Relaxed crystal structures

Na5FeS4 (I-42m), relaxed in r2SCAN:
{"group": "I-42m", "cell": {"a": 6.186, "c": 12.132}, "sites": [["Na", "2a", 0, 0, 0], ["Na", "4d", 0, 0.5, 0.25], ["Na", "4e", 0, 0, 0.2333], ["Fe", "2b", 0, 0, 0.5], ["S", "8i", 0.2164, 0.2164, 0.3873]]}

Tl2MnFeS4 (C2), relaxed in r2SCAN:
{"group": "C2", "cell": {"a": 11.796, "b": 5.49, "c": 6.858, "beta": 116.17}, "sites": [["Tl", "4c", 0.1756, 0, 0.6399], ["Fe", "2a", 0, 0.271, 0], ["Mn", "2a", 0, 0.7735, 0], ["S", "4c", 0.1663, 0.0199, 0.0953], ["S", "4c", 0.453, 0.0264, 0.719]]}

Cs3FeS3 (P-62m), relaxed in r2SCAN:
{"group": "P-62m", "cell": {"a": 8.206, "c": 4.515}, "sites": [["Fe", "1a", 0, 0, 0], ["S", "3f", 0.267, 0, 0], ["Cs", "3g", 0.6125, 0, 0.5]]}

NaFeS2 (R-3m), relaxed in r2SCAN:
{"group": "R-3m", "cell": {"a": 3.61, "c": 19.47}, "sites": [["Na", "3a", 0, 0, 0], ["Fe", "3b", 0, 0, 0.5], ["S", "6c", 0, 0, 0.2349]]}

FeCr3S6 (R3), relaxed in HSE06:
{"group": "R3", "cell": {"a": 6.072, "c": 17.801}, "sites": [["Cr", "9b", 0.3286, 0.0095, 0], ["Fe", "3a", 0, 0, 0.1346], ["S", "9b", 0.6674, -0.0025, 0.0783], ["S", "3a", 0, 0, 0.2646], ["S", "3a", 0, 0, 0.5969], ["S", "3a", 0, 0, 0.9289]]}

FeCr3S6 (R3), relaxed in PBEsol:
{"group": "R3", "cell": {"a": 5.869, "c": 16.461}, "sites": [["Cr", "9b", 0.3336, 0.0098, 0], ["Fe", "3a", 0, 0, 0.1213], ["S", "9b", 0.6515, -0.0043, 0.0819], ["S", "3a", 0, 0, 0.2571], ["S", "3a", 0, 0, 0.5872], ["S", "3a", 0, 0, 0.9229]]}
